Crystal record: Sr3Mg2Bi4 (C2/m)

This crystal was modelled from Ba3Mg2As4 (C2/m; itself a constructed crystal) by replacing Ba by Sr, then replacing As by Bi.

We optimised the atoms and lattice with plane-wave r2SCAN in VASP, keeping the symmetry. For comparison we relaxed it with PBEsol (VASP) and the machine-learned potential MACE-MPA-0.

Computing times, on virtual CPUs of a shared AMD EPYC server
Method | k-points | One run
r2SCAN (VASP) | 7×5×7 | not given
r2SCAN (GPAW) | 7×5×7 | 36 min on 8 CPUs
PBEsol (VASP) | 7×5×7 | not given
TPSS (VASP) | 7×5×7 | not given
HSE06 (VASP) | 4×3×4 | not given
M06-SX (VASP) | 4×3×4 | not given
MACE-MPA-0 | n/a | under 1 s on 1 CPU
One run is the wall time to compute the 9-atom cell from scratch, at fixed geometry with those k-points, plus any analysis of its bands, orbitals and charges, which differs between methods.

Property | Method and value
Formation energy (eV/atom) | r2SCAN gives −0.847, PBEsol gives −0.711, MACE-MPA-0 gives −0.694
Volume per atom (Å³) | r2SCAN gives 33.93, PBEsol gives 32.60, MACE-MPA-0 gives 34.35
Bulk modulus (GPa) | MACE-MPA-0 gives 29

It has no band gap in r2SCAN.

At 0 K, MACE-MPA-0 finds no imaginary vibration in a supercell of 36 atoms.

{"space_group": "C2/m (No. 12)", "abc_angstrom": [17.532, 4.805, 7.831], "angles": [90, 112.2, 90], "sites": [["Mg", "4i", 0.3234, 0, 0.0208], ["Bi", "4i", 0.2093, 0, 0.2148], ["Bi", "4i", 0.4971, 0, 0.3026], ["Sr", "2a", 0, 0, 0], ["Sr", "4i", 0.1384, 0, 0.5729]]}